Relaxed point defects in Ba2SnO3 (P21/c)

Each is one defect in a periodic cell, named by the atoms that it adds and removes. Nearby atoms may have rearranged, and its site needn't be the most stable one. Unless it was free, the lattice is the bulk crystal's, which may come from another functional.

One O vacancy (Ba16O23Sn8, charge +2), loosely relaxed in r2SCAN:
47
Lattice="5.7389 0 7.8732 5.9198 0 -7.8992 0 11.0026 0" pbc="T T T"
Sn 4.431 6.472 -5.688
Ba 4.339 10.191 -5.308
O 6.827 2.39 -5.02
Ba 4.266 3.04 -4.411
Ba 7.118 7.936 -3.481
O 4.616 8.585 -3.146
O 4.416 0.71 -2.918
Ba 7.282 1.195 -2.623
Sn 7.277 4.678 -2.552
O 9.141 3.929 -2.278
O 3.346 4.131 -2.208
O 8.178 9.796 -2.106
Sn 4.454 10 -1.664
O 2.439 9.697 -1.568
Sn 10.137 10.162 -1.626
Ba 10.204 6.342 -1.462
O 7.383 6.353 -1.268
O 6.497 3.393 -1.206
O 1.466 6.13 -0.986
Ba 4.346 6.316 -1.02
Ba 10.327 2.517 -0.477
Ba 4.272 2.428 -0.395
O 1.433 2.658 -0.244
Ba 1.211 8.482 0.304
Ba 7.494 8.523 0.35
O 10.31 7.944 0.748
O 10.147 4.769 0.933
Ba 7.261 4.639 1.084
O 4.177 4.754 1.206
O 5.234 7.633 1.207
Sn 1.44 1.12 1.387
Sn 7.259 1.037 1.518
O 9.252 1.398 1.539
Ba 1.411 4.741 1.599
O 3.407 1.168 1.764
O 2.496 7.261 2.224
O 8.174 6.709 2.297
Sn 4.35 6.397 2.54
Ba 4.495 9.936 2.681
O 7.343 10.3 2.761
O 6.984 2.476 2.954
Ba 4.407 2.946 3.472
Ba 7.427 7.924 4.418
O 4.464 0.762 4.947
Ba 7.218 0.787 5.126
O 5.011 8.706 5.075
Sn 7.131 4.282 5.944

One Ba vacancy (Ba15O24Sn8, charge -2), loosely relaxed in r2SCAN:
47
Lattice="5.7389 0 7.8732 5.9198 0 -7.8992 0 11.0026 0" pbc="T T T"
Sn 4.507 6.411 -5.686
Ba 4.447 10.255 -5.221
O 7.211 10.188 -5.05
O 7.225 2.236 -4.566
Ba 4.768 3.158 -4.439
Ba 7.093 7.938 -3.534
O 4.531 8.634 -3.035
O 4.381 0.755 -2.838
O 3.63 4.398 -2.458
Ba 7.256 0.914 -2.386
Sn 7.316 4.607 -2.436
O 9.237 3.971 -2.127
O 8.273 9.519 -1.864
Sn 4.312 10.074 -1.571
O 2.302 9.861 -1.535
Sn 10.186 10.133 -1.5
Ba 10.247 6.334 -1.443
O 1.343 2.987 -1.275
O 1.6 6.361 -1.316
O 6.507 3.258 -1.132
O 7.363 6.276 -1.149
Ba 4.372 6.421 -0.97
Ba 4.001 2.625 -0.452
Ba 10.538 2.582 -0.384
Ba 1.215 8.437 0.367
Ba 7.521 8.409 0.479
O 10.335 7.886 0.728
O 10.053 4.727 1.004
O 4.376 4.774 1.136
Ba 7.249 4.488 1.222
Sn 7.325 0.89 1.384
O 5.277 7.631 1.382
O 3.414 1.036 1.583
Sn 1.406 0.956 1.734
O 9.231 1.582 1.771
O 2.611 7.472 2.243
O 8.239 6.661 2.345
O 6.465 2.215 2.648
Sn 4.258 6.314 2.555
O 7.431 10.253 2.699
Ba 4.174 9.816 2.753
Ba 4.013 2.905 3.403
Ba 7.44 8.041 4.368
Ba 7.123 0.894 4.918
O 4.297 0.737 5.053
O 5.043 8.727 5.146
Sn 7.343 4.608 5.366

One interstitial O atom (Ba16O25Sn8, charge -2), loosely relaxed in r2SCAN:
49
Lattice="5.7389 0 7.8732 5.9198 0 -7.8992 0 11.0026 0" pbc="T T T"
Sn 4.38 6.404 -5.477
Ba 4.528 10.167 -5.083
O 7.524 10.23 -5.134
O 6.284 2.083 -5.047
Ba 4.081 2.969 -4.362
Ba 7.603 8.021 -3.523
O 5.295 8.789 -2.999
Ba 7.297 0.938 -2.887
O 4.229 0.723 -2.762
Sn 7.392 4.574 -2.494
O 9.374 4.123 -2.218
O 3.516 4.324 -2.186
O 2.772 8.997 -1.869
Sn 10.281 10.007 -1.787
O 8.297 9.794 -1.595
Ba 4.331 6.64 -1.39
Sn 4.521 10.078 -1.438
O 6.788 3.126 -1.2
Ba 10.279 6.355 -1.169
O 7.394 6.208 -1.141
O 1.362 6.229 -1.035
O 1.218 3.043 -0.853
Ba 10.286 2.429 -0.42
Ba 4.252 2.49 -0.388
O 2.998 0.006 0.032
Ba 1.505 8.502 0.416
Ba 7.35 8.544 0.435
Ba 7.231 4.582 1.02
O 10.122 4.758 1.043
O 4.834 7.875 1.021
O 4.503 4.76 1.067
O 10.537 7.892 1.054
Sn 1.363 0.857 1.392
O 9.109 1.249 1.488
Ba 1.47 4.346 1.516
Sn 7.156 0.978 1.809
O 2.998 2.005 1.988
O 2.348 6.731 2.159
O 8.099 6.721 2.24
Sn 4.344 6.398 2.357
Ba 4.246 10.274 2.359
O 7.319 10.145 2.8
O 7.157 2.264 3.413
Ba 4.635 3.039 3.622
Ba 7.003 7.919 4.264
O 4.457 8.652 4.564
O 4.301 0.806 5.051
Ba 7.339 0.605 5.558
Sn 7.243 4.536 5.624

One interstitial O atom (Ba16O25Sn8, charge -1, atomic moments summing to 0.7 μB), loosely relaxed in r2SCAN:
49
Lattice="5.7389 0 7.8732 5.9198 0 -7.8992 0 11.0026 0" pbc="T T T"
Sn 4.347 6.44 -5.454
O 6.193 1.954 -5.216
O 7.514 10.234 -5.175
Ba 4.542 10.165 -5.087
Ba 4.074 2.978 -4.374
Ba 7.636 8.018 -3.508
Ba 7.248 0.893 -2.852
O 5.423 8.938 -2.893
O 4.219 0.732 -2.764
Sn 7.403 4.536 -2.522
O 3.507 4.336 -2.196
O 9.373 4.126 -2.141
O 2.788 8.986 -1.917
Sn 10.291 10.048 -1.723
O 8.302 9.842 -1.574
Ba 4.41 6.614 -1.377
Sn 4.471 10.095 -1.433
O 6.755 3.095 -1.239
O 7.348 6.195 -1.206
Ba 10.278 6.365 -1.139
O 1.346 6.147 -0.928
O 1.249 2.961 -0.842
Ba 10.313 2.419 -0.399
Ba 4.229 2.502 -0.411
O 2.827 0.006 0.032
Ba 1.515 8.462 0.411
Ba 7.318 8.556 0.427
Ba 7.235 4.564 0.988
O 4.515 4.789 1.014
O 4.818 7.908 1.035
O 10.171 4.772 1.111
O 10.53 7.916 1.072
Sn 1.48 0.868 1.427
O 9.121 1.194 1.471
Ba 1.446 4.417 1.469
Sn 7.153 0.973 1.748
O 3.032 2.012 2.033
O 2.366 6.737 2.18
O 8.07 6.716 2.187
Sn 4.365 6.393 2.339
Ba 4.304 10.244 2.413
O 7.262 10.164 2.822
O 7.164 2.315 3.317
Ba 4.644 3.079 3.655
Ba 6.997 7.88 4.25
O 4.479 8.664 4.65
O 4.341 0.811 5.049
Ba 7.313 0.616 5.439
Sn 7.229 4.509 5.666

One interstitial Sn atom (Ba16O24Sn9, charge +2), loosely relaxed in r2SCAN:
49
Lattice="5.7389 0 7.8732 5.9198 0 -7.8992 0 11.0026 0" pbc="T T T"
Sn 6.631 5.745 -6.18
O 5.524 7.477 -6.117
Ba 4.347 9.97 -5.292
O 6.79 2.166 -5.216
Sn 4.009 6.387 -5.083
O 7.549 10.177 -5.085
Ba 4.417 2.992 -4.481
Ba 7.369 8.079 -3.459
O 4.464 0.721 -2.959
Ba 7.385 0.918 -2.968
O 4.805 8.537 -3.032
O 9.342 4.555 -2.486
Sn 7.33 4.64 -2.416
O 3.261 3.88 -1.96
O 2.407 9.688 -1.794
O 8.13 9.802 -1.654
Sn 4.402 10.031 -1.702
Sn 10.143 10.112 -1.538
Ba 4.433 6.301 -1.387
O 7.204 6.329 -1.127
O 7.279 3.165 -0.959
Ba 10.083 6.535 -1.028
Ba 4.952 2.189 -0.636
Ba 9.955 2.643 -0.5
O 1.241 6.008 -0.483
Ba 6.93 8.75 0.335
Ba 1.759 8.577 0.411
Ba 2.221 3.503 0.503
O 4.426 7.928 0.752
O 4.441 4.77 1.054
Ba 7.178 4.775 1.215
O 9.769 4.972 1.207
Sn 1.462 0.697 1.446
O 3.468 1.377 1.549
Sn 7.306 1.086 1.643
O 9.314 1.259 1.639
O 8.3 7.521 2.036
Sn 4.385 6.502 2.249
O 2.374 6.799 2.371
Ba 4.399 10.217 2.747
O 7.189 10.43 2.92
O 7.05 2.632 3.001
Ba 4.504 3.083 3.568
Ba 7.083 8.186 4.317
O 4.593 8.648 4.977
O 4.234 0.767 5.05
Ba 7.307 1.025 5.203
Sn 7.185 4.783 5.475
O 6.234 3.217 6.267
